Relaxed structures from a DFT study of interstitial Ti at the 30° Shockley partial in Si (Fd-3m)

They can include metastable forms and reference structures, such as a clean host or a free molecule. Learned potentials proposed many of the starting structures, and made any amorphous part.

The defect in the perfect supercell (Si576Ti, charge +1, net moment 3 μB), relaxed in r2SCAN:
577
Lattice="20.0042 -18.8602 0 20.0042 18.8602 0 0 0 15.3993" pbc="T T T"
Si 20.003 -16.502 0
Si 22.226 -15.717 0
Si 15.558 -13.358 0
Si 22.224 -13.36 0
Si 17.781 -12.573 0
Si 24.447 -12.575 0.002
Si 11.114 -10.215 0
Si 17.78 -10.216 0
Si 24.437 -10.218 0.003
Si 13.336 -9.43 0
Si 20.002 -9.43 0
Si 26.656 -9.422 0.02
Si 13.336 -7.072 0
Si 20.002 -7.073 0
Si 26.664 -7.066 0.002
Si 8.892 -6.286 0
Si 15.558 -6.287 0
Si 22.224 -6.286 0
Si 28.886 -6.28 0.016
Si 8.891 -3.929 0
Si 15.559 -3.93 0
Si 22.225 -3.929 0
Si 28.886 -3.922 0.002
Si 35.57 -3.923 0.005
Si 4.447 -3.143 0
Si 11.114 -3.145 0
Si 17.781 -3.145 0
Si 24.446 -3.141 0.001
Si 31.104 -3.129 0.02
Si 4.445 -0.786 0
Si 11.114 -0.788 0
Si 17.782 -0.788 0
Si 24.448 -0.784 0
Si 31.115 -0.771 0.003
Si 37.787 -0.782 0.001
Si 0.002 0.002 0
Si 6.668 -0.002 0
Si 13.337 -0.004 0
Si 20.004 -0.001 0
Si 26.67 0.003 0
Si 33.341 0.004 0.002
Si 6.665 2.355 0.001
Si 13.338 2.353 0.001
Si 20.006 2.356 0
Si 26.672 2.36 0
Si 33.34 2.362 0
Si 8.889 3.136 0.001
Si 15.561 3.135 0
Si 22.228 3.143 0
Si 28.894 3.147 0
Si 35.563 3.146 0.001
Si 8.888 5.493 0.005
Si 15.567 5.492 -0.002
Si 22.229 5.501 0
Si 28.895 5.504 0
Si 17.786 6.284 -0.001
Si 24.451 6.288 0
Si 31.118 6.288 0
Si 11.095 8.617 0.031
Si 17.792 8.64 -0.002
Si 24.452 8.645 0
Si 20.013 9.431 0
Si 26.674 9.432 0
Si 13.356 11.815 0.031
Si 20.009 11.788 0.001
Si 26.673 11.789 0
Si 22.231 12.575 0
Si 22.229 14.932 0
Si 17.788 15.721 0.001
Si 13.389 9.394 0.091
Si 18.892 -15.716 1.925
Si 18.891 -13.359 1.925
Si 25.558 -13.361 1.926
Si 14.447 -12.572 1.925
Si 21.113 -12.574 1.925
Si 14.447 -10.215 1.925
Si 21.11 -10.217 1.926
Si 27.778 -10.22 1.931
Si 10.003 -9.429 1.925
Si 16.669 -9.43 1.925
Si 23.331 -9.429 1.929
Si 29.996 -9.421 1.938
Si 10.003 -7.072 1.925
Si 16.669 -7.073 1.925
Si 23.333 -7.072 1.926
Si 30.001 -7.068 1.932
Si 12.225 -6.287 1.925
Si 18.892 -6.288 1.925
Si 25.554 -6.283 1.929
Si 32.217 -6.279 1.937
Si 5.558 -3.929 1.925
Si 12.225 -3.93 1.925
Si 18.892 -3.931 1.925
Si 25.557 -3.926 1.926
Si 32.231 -3.922 1.932
Si 7.78 -3.144 1.925
Si 14.448 -3.145 1.925
Si 21.114 -3.143 1.925
Si 27.778 -3.138 1.929
Si 34.454 -3.139 1.928
Si 1.112 -0.784 1.925
Si 7.779 -0.787 1.925
Si 14.448 -0.788 1.925
Si 21.116 -0.786 1.925
Si 27.781 -0.781 1.926
Si 34.453 -0.782 1.926
Si 3.335 0 1.925
Si 10.002 -0.004 1.925
Si 16.671 -0.004 1.925
Si 23.337 0.001 1.925
Si 30.003 0.008 1.929
Si 36.676 0.002 1.926
Si 3.333 2.357 1.925
Si 10.001 2.353 1.926
Si 16.673 2.353 1.925
Si 23.339 2.358 1.925
Si 30.005 2.364 1.926
Si 36.674 2.36 1.925
Si 5.556 3.142 1.926
Si 12.225 3.135 1.926
Si 18.895 3.141 1.925
Si 25.561 3.145 1.925
Si 32.229 3.146 1.926
Si 12.222 5.492 1.929
Si 18.897 5.499 1.925
Si 25.562 5.502 1.925
Si 32.229 5.503 1.925
Si 7.777 6.284 1.928
Si 14.45 6.259 1.927
Si 21.118 6.286 1.925
Si 27.784 6.289 1.925
Si 21.121 8.644 1.925
Si 27.785 8.646 1.925
Si 16.697 9.438 1.926
Si 23.342 9.431 1.925
Si 16.677 11.794 1.929
Si 23.341 11.788 1.925
Si 18.901 12.577 1.926
Si 25.563 12.574 1.925
Si 18.897 14.934 1.926
Si 21.119 15.719 1.925
Si 14.491 8.614 1.992
Si 20.003 -16.502 3.85
Si 22.226 -15.717 3.85
Si 15.558 -13.358 3.85
Si 22.224 -13.36 3.85
Si 17.78 -12.573 3.85
Si 11.114 -10.215 3.85
Si 13.336 -9.43 3.85
Si 13.336 -7.073 3.85
Si 8.892 -6.286 3.85
Si 15.558 -6.288 3.85
Si 8.892 -3.929 3.85
Si 15.559 -3.931 3.85
Si 4.447 -3.143 3.85
Si 11.114 -3.145 3.85
Si 17.781 -3.146 3.85
Si 4.446 -0.786 3.85
Si 11.114 -0.788 3.85
Si 17.783 -0.789 3.849
Si 24.448 -0.784 3.85
Si 0.001 0.001 3.85
Si 6.669 -0.001 3.85
Si 20.004 -0.001 3.85
Si 20.006 2.356 3.849
Si 33.34 2.361 3.85
Si 22.228 3.143 3.85
Si 22.229 5.5 3.849
Si 17.786 6.284 3.849
Si 24.451 6.288 3.85
Si 24.453 8.645 3.849
Si 26.675 9.432 3.85
Si 26.674 11.789 3.85
Si 24.447 -12.574 3.85
Si 17.779 -10.216 3.85
Si 24.444 -10.217 3.851
Si 20.001 -9.431 3.851
Si 26.665 -9.429 3.853
Si 20.002 -7.074 3.85
Si 26.668 -7.072 3.851
Si 22.223 -6.286 3.851
Si 28.888 -6.282 3.854
Si 22.225 -3.929 3.85
Si 28.892 -3.925 3.851
Si 35.566 -3.925 3.851
Si 24.446 -3.141 3.851
Si 31.114 -3.137 3.853
Si 31.117 -0.78 3.851
Si 37.787 -0.783 3.85
Si 13.337 -0.004 3.85
Si 26.67 0.003 3.851
Si 33.34 0.003 3.85
Si 6.667 2.356 3.85
Si 13.337 2.353 3.851
Si 26.672 2.36 3.85
Si 8.89 3.14 3.85
Si 15.561 3.135 3.851
Si 28.894 3.147 3.851
Si 35.563 3.145 3.85
Si 8.888 5.497 3.851
Si 15.566 5.491 3.856
Si 28.895 5.504 3.85
Si 11.11 6.283 3.851
Si 31.117 6.288 3.85
Si 11.109 8.64 3.853
Si 17.793 8.642 3.856
Si 13.325 9.439 3.866
Si 20.014 9.432 3.851
Si 13.339 11.795 3.853
Si 20.009 11.789 3.851
Si 15.561 12.579 3.851
Si 22.231 12.575 3.85
Si 22.229 14.932 3.85
Si 17.785 15.72 3.85
Si 18.892 -15.716 5.775
Si 18.891 -13.359 5.775
Si 25.558 -13.361 5.774
Si 14.447 -12.572 5.775
Si 21.114 -12.574 5.775
Si 14.446 -10.215 5.775
Si 21.112 -10.217 5.775
Si 27.779 -10.218 5.774
Si 10.003 -9.429 5.775
Si 16.668 -9.43 5.775
Si 23.333 -9.43 5.775
Si 30 -9.428 5.774
Si 10.003 -7.072 5.775
Si 16.669 -7.073 5.775
Si 23.334 -7.073 5.775
Si 30.005 -7.071 5.774
Si 12.225 -6.287 5.775
Si 18.891 -6.287 5.775
Si 25.556 -6.285 5.774
Si 32.225 -6.28 5.774
Si 5.558 -3.929 5.775
Si 12.225 -3.93 5.775
Si 18.892 -3.931 5.775
Si 25.558 -3.927 5.775
Si 32.229 -3.923 5.774
Si 7.781 -3.144 5.775
Si 14.448 -3.146 5.775
Si 21.113 -3.143 5.775
Si 27.78 -3.139 5.774
Si 34.452 -3.139 5.774
Si 1.112 -0.785 5.775
Si 7.78 -0.787 5.775
Si 14.449 -0.789 5.774
Si 21.115 -0.786 5.775
Si 27.782 -0.782 5.775
Si 34.452 -0.782 5.775
Si 3.335 0 5.775
Si 10.003 -0.002 5.774
Si 16.672 -0.006 5.775
Si 23.337 0.001 5.775
Si 30.004 0.005 5.775
Si 36.675 0.002 5.775
Si 3.333 2.357 5.775
Si 10.002 2.355 5.774
Si 16.674 2.351 5.774
Si 23.339 2.358 5.775
Si 30.006 2.362 5.775
Si 36.674 2.359 5.775
Si 5.556 3.142 5.775
Si 12.224 3.139 5.774
Si 18.895 3.141 5.774
Si 25.56 3.145 5.775
Si 32.228 3.145 5.775
Si 12.224 5.497 5.774
Si 18.897 5.498 5.774
Si 25.562 5.502 5.775
Si 32.228 5.503 5.775
Si 7.776 6.285 5.774
Si 14.446 6.282 5.774
Si 21.119 6.286 5.774
Si 27.784 6.29 5.775
Si 14.454 8.64 5.774
Si 21.123 8.643 5.774
Si 27.785 8.646 5.775
Si 16.674 9.434 5.774
Si 23.344 9.431 5.775
Si 16.674 11.791 5.774
Si 23.342 11.788 5.775
Si 18.897 12.576 5.774
Si 25.564 12.575 5.775
Si 18.895 14.933 5.774
Si 21.118 15.718 5.775
Si 20.003 -16.502 7.7
Si 22.226 -15.717 7.699
Si 15.558 -13.358 7.7
Si 22.224 -13.36 7.7
Si 17.78 -12.573 7.7
Si 24.447 -12.574 7.699
Si 11.114 -10.215 7.7
Si 17.779 -10.216 7.699
Si 24.444 -10.217 7.699
Si 13.336 -9.43 7.7
Si 20 -9.43 7.699
Si 26.666 -9.429 7.696
Si 13.336 -7.073 7.7
Si 20.001 -7.073 7.7
Si 26.668 -7.072 7.698
Si 8.892 -6.286 7.7
Si 15.558 -6.288 7.7
Si 22.223 -6.286 7.699
Si 28.888 -6.282 7.694
Si 8.892 -3.929 7.7
Si 15.559 -3.931 7.7
Si 22.224 -3.929 7.699
Si 28.892 -3.925 7.698
Si 35.566 -3.925 7.697
Si 4.447 -3.143 7.699
Si 11.114 -3.145 7.699
Si 17.781 -3.146 7.7
Si 24.446 -3.141 7.698
Si 31.114 -3.137 7.696
Si 4.446 -0.786 7.699
Si 11.114 -0.788 7.699
Si 17.783 -0.789 7.7
Si 24.448 -0.784 7.699
Si 31.117 -0.78 7.699
Si 37.787 -0.783 7.699
Si 0.001 0.001 7.699
Si 6.669 -0.001 7.699
Si 13.337 -0.004 7.699
Si 20.004 -0.001 7.7
Si 26.67 0.003 7.699
Si 33.34 0.003 7.699
Si 6.667 2.356 7.699
Si 13.337 2.353 7.698
Si 20.006 2.356 7.7
Si 26.672 2.36 7.7
Si 33.34 2.361 7.7
Si 8.89 3.14 7.699
Si 15.561 3.135 7.698
Si 22.228 3.143 7.7
Si 28.894 3.147 7.699
Si 35.563 3.145 7.7
Si 8.888 5.497 7.697
Si 15.566 5.491 7.693
Si 22.229 5.5 7.7
Si 28.895 5.504 7.699
Si 11.11 6.283 7.698
Si 17.786 6.284 7.699
Si 24.451 6.288 7.7
Si 31.117 6.288 7.7
Si 11.109 8.64 7.695
Si 17.793 8.642 7.692
Si 24.453 8.645 7.7
Si 13.325 9.439 7.682
Si 20.013 9.432 7.698
Si 26.675 9.432 7.7
Si 13.339 11.795 7.695
Si 20.009 11.789 7.698
Si 26.674 11.789 7.7
Si 15.561 12.579 7.698
Si 22.231 12.575 7.699
Si 22.229 14.932 7.699
Si 17.785 15.72 7.699
Si 18.892 -15.717 9.624
Si 18.891 -13.36 9.624
Si 25.558 -13.361 9.623
Si 14.447 -12.572 9.624
Si 21.113 -12.574 9.624
Si 14.447 -10.215 9.625
Si 21.11 -10.217 9.624
Si 27.779 -10.22 9.617
Si 10.003 -9.429 9.625
Si 16.669 -9.43 9.625
Si 23.331 -9.429 9.62
Si 29.996 -9.421 9.611
Si 10.003 -7.072 9.625
Si 16.669 -7.073 9.625
Si 23.333 -7.072 9.624
Si 30 -7.068 9.616
Si 12.225 -6.287 9.625
Si 18.892 -6.288 9.625
Si 25.554 -6.283 9.62
Si 32.217 -6.28 9.611
Si 5.558 -3.929 9.624
Si 12.225 -3.93 9.624
Si 18.892 -3.931 9.625
Si 25.556 -3.926 9.623
Si 32.231 -3.922 9.618
Si 7.78 -3.144 9.624
Si 14.448 -3.145 9.624
Si 21.114 -3.143 9.624
Si 27.778 -3.138 9.621
Si 34.454 -3.139 9.621
Si 1.112 -0.785 9.624
Si 7.779 -0.787 9.624
Si 14.448 -0.788 9.624
Si 21.116 -0.786 9.624
Si 27.781 -0.781 9.624
Si 34.453 -0.782 9.623
Si 3.335 0 9.624
Si 10.002 -0.004 9.624
Si 16.671 -0.004 9.624
Si 23.337 0.001 9.624
Si 30.002 0.008 9.621
Si 36.675 0.002 9.624
Si 3.333 2.357 9.624
Si 10.001 2.353 9.623
Si 16.673 2.353 9.623
Si 23.339 2.358 9.624
Si 30.005 2.364 9.624
Si 36.674 2.36 9.624
Si 5.556 3.142 9.624
Si 12.225 3.135 9.623
Si 18.895 3.141 9.624
Si 25.561 3.145 9.625
Si 32.229 3.146 9.624
Si 12.222 5.492 9.619
Si 18.897 5.499 9.624
Si 25.562 5.502 9.625
Si 32.229 5.503 9.624
Si 7.777 6.284 9.621
Si 14.45 6.259 9.622
Si 21.118 6.286 9.624
Si 27.784 6.289 9.625
Si 14.491 8.615 9.556
Si 21.121 8.644 9.623
Si 27.785 8.646 9.625
Si 16.698 9.438 9.622
Si 23.342 9.431 9.624
Si 16.678 11.794 9.62
Si 23.341 11.788 9.624
Si 18.901 12.577 9.623
Si 25.563 12.574 9.624
Si 18.897 14.934 9.623
Si 21.119 15.719 9.624
Si 20.003 -16.502 11.549
Si 22.226 -15.717 11.549
Si 15.558 -13.358 11.549
Si 22.224 -13.36 11.549
Si 17.781 -12.573 11.549
Si 24.447 -12.575 11.547
Si 11.114 -10.215 11.55
Si 17.779 -10.216 11.549
Si 24.437 -10.218 11.546
Si 13.336 -9.43 11.55
Si 20.002 -9.43 11.549
Si 26.655 -9.422 11.529
Si 13.336 -7.072 11.549
Si 20.002 -7.073 11.55
Si 26.664 -7.066 11.547
Si 8.892 -6.286 11.549
Si 15.558 -6.287 11.549
Si 22.224 -6.286 11.549
Si 28.886 -6.28 11.533
Si 8.891 -3.929 11.549
Si 15.559 -3.93 11.549
Si 22.225 -3.929 11.549
Si 28.886 -3.923 11.547
Si 35.569 -3.923 11.544
Si 4.447 -3.143 11.549
Si 11.114 -3.145 11.549
Si 17.781 -3.145 11.549
Si 24.446 -3.141 11.549
Si 31.105 -3.129 11.529
Si 4.445 -0.786 11.549
Si 11.114 -0.788 11.549
Si 17.782 -0.788 11.549
Si 24.448 -0.784 11.549
Si 31.115 -0.772 11.546
Si 37.787 -0.782 11.549
Si 0.002 0.001 11.549
Si 6.668 -0.003 11.549
Si 13.337 -0.004 11.549
Si 20.004 -0.001 11.549
Si 26.67 0.003 11.549
Si 33.341 0.004 11.547
Si 6.665 2.354 11.548
Si 13.338 2.353 11.548
Si 20.006 2.356 11.549
Si 26.672 2.36 11.55
Si 33.34 2.362 11.549
Si 8.889 3.136 11.548
Si 15.561 3.135 11.549
Si 22.228 3.143 11.549
Si 28.894 3.147 11.549
Si 35.563 3.146 11.549
Si 8.887 5.493 11.544
Si 22.229 5.501 11.549
Si 28.895 5.504 11.55
Si 17.786 6.284 11.55
Si 24.451 6.288 11.549
Si 31.118 6.288 11.549
Si 11.095 8.617 11.517
Si 17.793 8.64 11.55
Si 24.452 8.645 11.549
Si 13.39 9.392 11.457
Si 20.013 9.431 11.549
Si 26.674 9.432 11.549
Si 13.356 11.815 11.517
Si 20.009 11.788 11.548
Si 26.673 11.789 11.549
Si 22.231 12.575 11.549
Si 22.229 14.932 11.549
Si 17.788 15.721 11.548
Si 15.567 5.493 11.55
Si 11.114 6.267 11.551
Si 15.578 12.58 11.551
Si 18.894 -15.715 13.474
Si 18.892 -13.358 13.474
Si 25.55 -13.367 13.474
Si 14.447 -12.572 13.474
Si 21.115 -12.573 13.474
Si 14.447 -10.215 13.474
Si 21.112 -10.216 13.474
Si 27.701 -10.245 13.474
Si 29.899 -9.467 13.474
Si 10.003 -9.429 13.474
Si 16.669 -9.43 13.474
Si 23.334 -9.428 13.474
Si 10.002 -7.072 13.474
Si 16.669 -7.073 13.474
Si 23.334 -7.071 13.474
Si 29.968 -7.045 13.474
Si 12.225 -6.287 13.474
Si 18.891 -6.287 13.474
Si 25.556 -6.282 13.474
Si 32.229 -6.172 13.473
Si 5.558 -3.929 13.474
Si 12.225 -3.93 13.474
Si 18.892 -3.93 13.474
Si 25.556 -3.926 13.474
Si 32.229 -3.84 13.475
Si 7.78 -3.144 13.474
Si 14.448 -3.145 13.474
Si 21.114 -3.143 13.474
Si 27.778 -3.139 13.474
Si 34.475 -3.129 13.474
Si 1.111 -0.785 13.474
Si 7.779 -0.787 13.474
Si 14.448 -0.788 13.474
Si 21.115 -0.786 13.474
Si 27.781 -0.782 13.474
Si 34.456 -0.772 13.474
Si 3.334 -0.002 13.474
Si 10.002 -0.004 13.474
Si 16.671 -0.004 13.474
Si 23.337 0.001 13.474
Si 30.003 0.005 13.474
Si 36.68 0.006 13.474
Si 3.33 2.355 13.474
Si 10.001 2.353 13.474
Si 16.673 2.353 13.474
Si 23.339 2.358 13.474
Si 30.006 2.362 13.474
Si 36.675 2.363 13.474
Si 5.553 3.137 13.474
Si 12.225 3.133 13.474
Si 18.895 3.141 13.474
Si 25.561 3.145 13.474
Si 32.229 3.146 13.474
Si 12.226 5.488 13.474
Si 18.898 5.498 13.474
Si 25.562 5.503 13.474
Si 32.229 5.503 13.474
Si 7.775 6.26 13.474
Si 14.446 6.267 13.474
Si 21.119 6.286 13.474
Si 27.784 6.289 13.474
Si 14.486 8.618 13.474
Si 21.122 8.643 13.474
Si 27.785 8.646 13.474
Si 16.688 9.439 13.474
Si 23.343 9.431 13.474
Ti 12.225 10.217 13.473
Si 16.683 11.792 13.474
Si 23.341 11.788 13.474
Si 18.903 12.577 13.474
Si 25.563 12.574 13.474
Si 18.896 14.934 13.474
Si 21.119 15.718 13.474
Si 11.115 6.268 15.396
Si 15.578 12.58 15.396
